Relaxed structures from a DFT study of the etch step *MoBr3 + *Br → MoBr4(g) (the Mo is an adatom, and takes Br from the terrace) on Mo(110) with 3.6 Br per nm² on its terrace

They can include metastable forms and reference structures, such as a clean host or a free molecule. Learned potentials proposed many of the starting structures, and made any amorphous part.

A slab (Br7Mo65), relaxed in r2SCAN+rVV10 with the first 32 atoms held:
72
Lattice="10.8912 0 0 -3.6304 10.2683 0 0 0 22.5" pbc="T T F"
Mo 0.908 1.284 6
Mo 3.63 1.284 6
Mo 6.353 1.284 6
Mo 9.076 1.284 6
Mo 0 3.851 6
Mo 2.723 3.851 6
Mo 5.446 3.851 6
Mo 8.168 3.851 6
Mo -0.908 6.418 6
Mo 1.815 6.418 6
Mo 4.538 6.418 6
Mo 7.261 6.418 6
Mo -1.815 8.985 6
Mo 0.908 8.985 6
Mo 3.63 8.985 6
Mo 6.353 8.985 6
Mo 0 0 8.223
Mo 2.723 0 8.223
Mo 5.446 0 8.223
Mo 8.168 0 8.223
Mo -0.908 2.567 8.223
Mo 1.815 2.567 8.223
Mo 4.538 2.567 8.223
Mo 7.261 2.567 8.223
Mo -1.815 5.134 8.223
Mo 0.908 5.134 8.223
Mo 3.63 5.134 8.223
Mo 6.353 5.134 8.223
Mo -2.723 7.701 8.223
Mo 0 7.701 8.223
Mo 2.723 7.701 8.223
Mo 5.446 7.701 8.223
Mo 3.632 1.291 10.439
Mo 9.084 1.278 10.448
Mo 2.706 3.824 10.405
Mo 5.456 3.849 10.392
Mo 0.015 3.853 10.427
Mo 4.543 6.447 10.44
Mo 3.635 8.973 10.429
Mo 0.913 1.263 10.47
Mo 6.358 1.281 10.458
Mo 8.171 3.855 10.455
Mo -0.919 6.42 10.461
Mo 1.811 6.414 10.455
Mo 7.244 6.417 10.482
Mo -1.826 8.986 10.467
Mo 0.896 9.002 10.466
Mo 6.367 8.974 10.48
Mo 3.74 5.067 12.505
Mo 0 0.01 12.595
Mo 5.477 0.011 12.568
Mo 9.977 2.534 12.582
Mo 1.816 2.624 12.585
Mo 4.557 2.553 12.601
Mo 7.225 2.614 12.574
Mo -1.736 5.1 12.571
Mo 0.888 5.106 12.642
Mo -0.001 7.726 12.607
Mo 4.539 10.244 12.601
Mo 2.729 0.041 12.693
Mo 6.361 5.105 12.663
Mo 2.653 7.674 12.694
Mo 8.16 7.658 12.707
Mo 5.382 7.756 12.706
Mo 3.365 6.17 14.555
Br 8.523 1.682 14.701
Br 7.935 5.748 14.75
Br 4.348 1.053 14.754
Br -2.453 9.452 14.767
Br 1.62 4.198 15.021
Br 1.207 7.797 15.036
Br 5.148 7.786 15.374

A slab (Br7Mo65), relaxed in r2SCAN+rVV10 with the first 32 atoms held:
72
Lattice="10.8912 0 0 -3.6304 10.2683 0 0 0 22.5" pbc="T T F"
Mo 0.908 1.284 6
Mo 3.63 1.284 6
Mo 6.353 1.284 6
Mo 9.076 1.284 6
Mo 0 3.851 6
Mo 2.723 3.851 6
Mo 5.446 3.851 6
Mo 8.168 3.851 6
Mo -0.908 6.418 6
Mo 1.815 6.418 6
Mo 4.538 6.418 6
Mo 7.261 6.418 6
Mo -1.815 8.985 6
Mo 0.908 8.985 6
Mo 3.63 8.985 6
Mo 6.353 8.985 6
Mo 0 0 8.223
Mo 2.723 0 8.223
Mo 5.446 0 8.223
Mo 8.168 0 8.223
Mo -0.908 2.567 8.223
Mo 1.815 2.567 8.223
Mo 4.538 2.567 8.223
Mo 7.261 2.567 8.223
Mo -1.815 5.134 8.223
Mo 0.908 5.134 8.223
Mo 3.63 5.134 8.223
Mo 6.353 5.134 8.223
Mo -2.723 7.701 8.223
Mo 0 7.701 8.223
Mo 2.723 7.701 8.223
Mo 5.446 7.701 8.223
Mo 2.718 3.837 10.402
Mo 4.522 6.429 10.429
Mo -1.798 8.993 10.425
Mo 0.898 8.976 10.43
Mo 6.367 8.991 10.409
Mo 0.911 1.285 10.452
Mo 3.644 1.282 10.45
Mo 6.347 1.283 10.465
Mo 9.062 1.298 10.453
Mo 5.457 3.847 10.472
Mo -0.012 3.861 10.456
Mo 8.165 3.864 10.501
Mo -0.923 6.419 10.454
Mo 1.802 6.399 10.459
Mo 7.261 6.412 10.481
Mo 3.634 8.999 10.458
Mo 5.407 0.042 12.648
Mo 1.813 2.546 12.574
Mo 9.995 2.53 12.551
Mo 4.517 2.586 12.576
Mo 0.856 5.139 12.574
Mo 3.684 5.107 12.619
Mo -2.697 7.684 12.577
Mo 2.65 7.749 12.621
Mo 5.436 7.736 12.626
Mo -0.027 7.751 12.629
Mo -0.872 10.238 12.579
Mo -3.618 10.266 12.561
Mo 4.55 10.261 12.581
Mo 7.277 2.563 12.717
Mo -1.775 5.107 12.732
Mo 6.284 5.254 12.696
Mo 3.873 6.805 14.501
Br 1.487 0.836 14.717
Br 5.597 1.746 14.779
Br 8.995 3.076 14.845
Br 7.848 6.277 14.773
Br 2.269 4.724 14.917
Br 1.417 8.259 14.949
Br 5.196 9.043 15.003

A slab (Br7Mo65), relaxed in r2SCAN+rVV10 with the first 32 atoms held:
72
Lattice="10.8912 0 0 -3.6304 10.2683 0 0 0 22.5" pbc="T T F"
Mo 0.908 1.284 6
Mo 3.63 1.284 6
Mo 6.353 1.284 6
Mo 9.076 1.284 6
Mo 0 3.851 6
Mo 2.723 3.851 6
Mo 5.446 3.851 6
Mo 8.168 3.851 6
Mo -0.908 6.418 6
Mo 1.815 6.418 6
Mo 4.538 6.418 6
Mo 7.261 6.418 6
Mo -1.815 8.985 6
Mo 0.908 8.985 6
Mo 3.63 8.985 6
Mo 6.353 8.985 6
Mo 0 0 8.223
Mo 2.723 0 8.223
Mo 5.446 0 8.223
Mo 8.168 0 8.223
Mo -0.908 2.567 8.223
Mo 1.815 2.567 8.223
Mo 4.538 2.567 8.223
Mo 7.261 2.567 8.223
Mo -1.815 5.134 8.223
Mo 0.908 5.134 8.223
Mo 3.63 5.134 8.223
Mo 6.353 5.134 8.223
Mo -2.723 7.701 8.223
Mo 0 7.701 8.223
Mo 2.723 7.701 8.223
Mo 5.446 7.701 8.223
Mo 3.63 1.294 10.435
Mo 6.355 1.269 10.441
Mo 2.695 3.824 10.396
Mo 0.001 3.872 10.438
Mo 5.47 3.858 10.415
Mo -0.899 6.422 10.439
Mo 4.536 6.454 10.43
Mo 3.627 8.977 10.426
Mo 0.905 1.256 10.482
Mo 9.086 1.273 10.458
Mo 8.174 3.853 10.452
Mo 1.804 6.421 10.46
Mo 7.249 6.409 10.453
Mo -1.829 8.98 10.467
Mo 0.899 8.998 10.484
Mo 6.36 8.989 10.482
Mo 3.694 5.058 12.487
Mo 5.514 0.024 12.6
Mo 8.137 0.012 12.586
Mo -0.88 2.529 12.553
Mo 4.542 2.549 12.566
Mo 1.826 2.63 12.597
Mo 7.252 2.63 12.585
Mo 0.849 5.115 12.635
Mo 6.308 5.132 12.639
Mo 9.068 5.113 12.614
Mo -2.701 7.669 12.568
Mo 0.016 7.71 12.636
Mo 0.02 0.007 12.707
Mo 2.712 0.075 12.685
Mo 2.683 7.688 12.715
Mo 5.411 7.694 12.688
Mo 3.443 6.174 14.543
Br 9.422 1.003 14.72
Br 4.292 1.073 14.728
Br -2.198 9.107 14.727
Br 7.636 4.278 14.753
Br 1.62 4.239 15.016
Br 1.367 7.849 15.079
Br 5.492 7.423 15.358

A slab (Br3Mo64), relaxed in r2SCAN+rVV10 with the first 32 atoms held:
67
Lattice="10.8912 0 0 -3.6304 10.2683 0 0 0 22.5" pbc="T T F"
Mo 0.908 1.284 6
Mo 3.63 1.284 6
Mo 6.353 1.284 6
Mo 9.076 1.284 6
Mo 0 3.851 6
Mo 2.723 3.851 6
Mo 5.446 3.851 6
Mo 8.168 3.851 6
Mo -0.908 6.418 6
Mo 1.815 6.418 6
Mo 4.538 6.418 6
Mo 7.261 6.418 6
Mo -1.815 8.985 6
Mo 0.908 8.985 6
Mo 3.63 8.985 6
Mo 6.353 8.985 6
Mo 0 0 8.223
Mo 2.723 0 8.223
Mo 5.446 0 8.223
Mo 8.168 0 8.223
Mo -0.908 2.567 8.223
Mo 1.815 2.567 8.223
Mo 4.538 2.567 8.223
Mo 7.261 2.567 8.223
Mo -1.815 5.134 8.223
Mo 0.908 5.134 8.223
Mo 3.63 5.134 8.223
Mo 6.353 5.134 8.223
Mo -2.723 7.701 8.223
Mo 0 7.701 8.223
Mo 2.723 7.701 8.223
Mo 5.446 7.701 8.223
Mo 3.633 1.299 10.436
Mo 6.352 1.262 10.443
Mo 0.004 3.871 10.43
Mo 2.723 3.851 10.448
Mo 7.255 6.406 10.447
Mo 3.613 8.977 10.431
Mo 0.909 1.282 10.458
Mo 9.073 1.282 10.463
Mo 5.452 3.848 10.466
Mo 8.172 3.85 10.47
Mo -0.899 6.428 10.454
Mo 1.813 6.42 10.451
Mo 4.543 6.415 10.45
Mo -1.816 8.986 10.463
Mo 0.897 8.988 10.473
Mo 6.346 8.985 10.454
Mo 2.705 0.032 12.618
Mo 5.472 0.002 12.574
Mo 8.147 0.029 12.616
Mo -0.861 2.54 12.604
Mo 1.826 2.562 12.578
Mo 4.524 2.566 12.58
Mo 7.206 2.598 12.612
Mo -1.79 5.072 12.598
Mo 0.883 5.133 12.588
Mo 3.628 5.127 12.581
Mo 6.288 5.182 12.636
Mo 0.066 7.653 12.63
Mo 2.715 7.71 12.58
Mo 5.461 7.695 12.57
Mo 8.134 7.737 12.585
Mo -3.623 10.257 12.62
Br 9.595 0.882 14.734
Br 7.613 4.282 14.724
Br -1.281 8.593 14.701

A slab (Br7Mo65), relaxed in r2SCAN+rVV10 with the first 32 atoms held:
72
Lattice="10.8912 0 0 -3.6304 10.2683 0 0 0 22.5" pbc="T T F"
Mo 0.908 1.284 6
Mo 3.63 1.284 6
Mo 6.353 1.284 6
Mo 9.076 1.284 6
Mo 0 3.851 6
Mo 2.723 3.851 6
Mo 5.446 3.851 6
Mo 8.168 3.851 6
Mo -0.908 6.418 6
Mo 1.815 6.418 6
Mo 4.538 6.418 6
Mo 7.261 6.418 6
Mo -1.815 8.985 6
Mo 0.908 8.985 6
Mo 3.63 8.985 6
Mo 6.353 8.985 6
Mo 0 0 8.223
Mo 2.723 0 8.223
Mo 5.446 0 8.223
Mo 8.168 0 8.223
Mo -0.908 2.567 8.223
Mo 1.815 2.567 8.223
Mo 4.538 2.567 8.223
Mo 7.261 2.567 8.223
Mo -1.815 5.134 8.223
Mo 0.908 5.134 8.223
Mo 3.63 5.134 8.223
Mo 6.353 5.134 8.223
Mo -2.723 7.701 8.223
Mo 0 7.701 8.223
Mo 2.723 7.701 8.223
Mo 5.446 7.701 8.223
Mo 3.63 1.297 10.414
Mo 9.091 1.281 10.435
Mo 0 3.846 10.447
Mo 2.729 3.845 10.433
Mo -0.898 6.422 10.441
Mo 1.806 6.408 10.44
Mo 7.256 6.422 10.426
Mo 6.345 8.978 10.437
Mo 0.908 1.28 10.461
Mo 6.348 1.286 10.465
Mo 8.184 3.845 10.451
Mo 5.418 3.853 10.456
Mo 4.555 6.422 10.47
Mo -1.819 8.991 10.458
Mo 0.91 8.987 10.456
Mo 3.638 8.974 10.487
Mo 10.834 0.04 12.593
Mo 5.372 0.059 12.589
Mo 1.838 2.506 12.56
Mo 7.345 2.557 12.559
Mo 9.97 2.577 12.629
Mo -1.754 5.098 12.594
Mo 3.611 5.139 12.633
Mo 6.372 5.133 12.616
Mo 0.867 5.178 12.614
Mo 0.034 7.67 12.611
Mo 2.683 7.742 12.627
Mo 8.149 7.739 12.58
Mo -0.879 10.213 12.584
Mo 4.552 10.24 12.625
Mo 4.497 2.551 12.703
Mo 5.542 7.682 12.722
Mo 5.005 5.03 14.642
Br 0.372 1.685 14.741
Br -1.25 8.567 14.724
Br 2.989 9.526 14.712
Br 7.668 4.285 14.827
Br 2.338 5.626 14.947
Br 4.507 2.593 15.337
Br 5.701 7.406 15.38

A slab (Br7Mo65), relaxed in r2SCAN+rVV10 with the first 32 atoms held:
72
Lattice="10.8912 0 0 -3.6304 10.2683 0 0 0 22.5" pbc="T T F"
Mo 0.908 1.284 6
Mo 3.63 1.284 6
Mo 6.353 1.284 6
Mo 9.076 1.284 6
Mo 0 3.851 6
Mo 2.723 3.851 6
Mo 5.446 3.851 6
Mo 8.168 3.851 6
Mo -0.908 6.418 6
Mo 1.815 6.418 6
Mo 4.538 6.418 6
Mo 7.261 6.418 6
Mo -1.815 8.985 6
Mo 0.908 8.985 6
Mo 3.63 8.985 6
Mo 6.353 8.985 6
Mo 0 0 8.223
Mo 2.723 0 8.223
Mo 5.446 0 8.223
Mo 8.168 0 8.223
Mo -0.908 2.567 8.223
Mo 1.815 2.567 8.223
Mo 4.538 2.567 8.223
Mo 7.261 2.567 8.223
Mo -1.815 5.134 8.223
Mo 0.908 5.134 8.223
Mo 3.63 5.134 8.223
Mo 6.353 5.134 8.223
Mo -2.723 7.701 8.223
Mo 0 7.701 8.223
Mo 2.723 7.701 8.223
Mo 5.446 7.701 8.223
Mo 3.632 1.267 10.407
Mo 9.073 1.285 10.441
Mo 5.45 3.847 10.421
Mo 1.827 6.409 10.408
Mo 7.277 6.422 10.407
Mo 0.895 1.28 10.472
Mo 6.348 1.287 10.483
Mo 0.004 3.844 10.473
Mo 2.715 3.838 10.452
Mo 8.163 3.854 10.483
Mo -0.891 6.407 10.458
Mo 4.548 6.43 10.451
Mo -1.82 8.988 10.468
Mo 0.924 8.973 10.458
Mo 3.638 8.983 10.474
Mo 6.353 8.998 10.472
Mo 5.386 0.005 12.608
Mo 10.796 0.068 12.648
Mo 1.849 2.545 12.597
Mo -0.865 2.56 12.632
Mo 4.53 2.56 12.627
Mo 0.918 5.12 12.632
Mo 6.356 5.144 12.626
Mo 3.591 5.162 12.575
Mo 9.052 5.188 12.608
Mo 0.073 7.649 12.567
Mo -2.666 7.667 12.569
Mo 2.739 7.695 12.633
Mo 5.478 7.678 12.597
Mo -0.856 10.225 12.568
Mo 4.56 10.231 12.631
Mo 7.255 2.571 12.709
Mo 5.133 4.074 14.665
Br -0.571 4.268 14.728
Br -2.345 9.361 14.676
Br 3.045 9.385 14.728
Br 3.331 2.12 14.975
Br 6.377 6.424 14.974
Br 3.052 5.548 15.132
Br 7.147 2.645 15.377

A slab (Br7Mo65), relaxed in r2SCAN+rVV10 with the first 32 atoms held:
72
Lattice="10.8912 0 0 -3.6304 10.2683 0 0 0 22.5" pbc="T T F"
Mo 0.908 1.284 6
Mo 3.63 1.284 6
Mo 6.353 1.284 6
Mo 9.076 1.284 6
Mo 0 3.851 6
Mo 2.723 3.851 6
Mo 5.446 3.851 6
Mo 8.168 3.851 6
Mo -0.908 6.418 6
Mo 1.815 6.418 6
Mo 4.538 6.418 6
Mo 7.261 6.418 6
Mo -1.815 8.985 6
Mo 0.908 8.985 6
Mo 3.63 8.985 6
Mo 6.353 8.985 6
Mo 0 0 8.223
Mo 2.723 0 8.223
Mo 5.446 0 8.223
Mo 8.168 0 8.223
Mo -0.908 2.567 8.223
Mo 1.815 2.567 8.223
Mo 4.538 2.567 8.223
Mo 7.261 2.567 8.223
Mo -1.815 5.134 8.223
Mo 0.908 5.134 8.223
Mo 3.63 5.134 8.223
Mo 6.353 5.134 8.223
Mo -2.723 7.701 8.223
Mo 0 7.701 8.223
Mo 2.723 7.701 8.223
Mo 5.446 7.701 8.223
Mo 9.09 1.278 10.427
Mo 8.176 3.835 10.445
Mo -0.012 3.853 10.446
Mo 2.717 3.855 10.429
Mo 1.81 6.408 10.44
Mo 0.924 9 10.421
Mo 6.335 8.984 10.43
Mo 0.903 1.281 10.452
Mo 3.622 1.282 10.45
Mo 6.352 1.278 10.458
Mo 5.422 3.85 10.458
Mo -0.892 6.417 10.457
Mo 4.564 6.419 10.46
Mo 7.281 6.422 10.465
Mo -1.818 8.997 10.464
Mo 3.645 8.97 10.482
Mo 10.851 0.019 12.602
Mo 5.384 0.052 12.592
Mo 7.342 2.54 12.564
Mo 1.777 2.565 12.564
Mo 9.975 2.581 12.584
Mo 3.6 5.13 12.648
Mo 6.347 5.115 12.615
Mo 0.013 7.715 12.567
Mo 2.697 7.743 12.575
Mo 8.103 7.744 12.575
Mo -0.858 10.233 12.586
Mo 4.585 10.244 12.632
Mo 4.548 2.542 12.68
Mo -1.736 5.107 12.695
Mo 0.941 5.107 12.655
Mo 5.52 7.665 12.737
Br 1.401 0.872 14.686
Mo 4.972 4.973 14.659
Br -1.342 6.985 14.692
Br 2.997 9.488 14.706
Br 7.581 4.098 14.803
Br 2.306 5.394 15.027
Br 4.56 2.526 15.333
Br 5.672 7.346 15.392
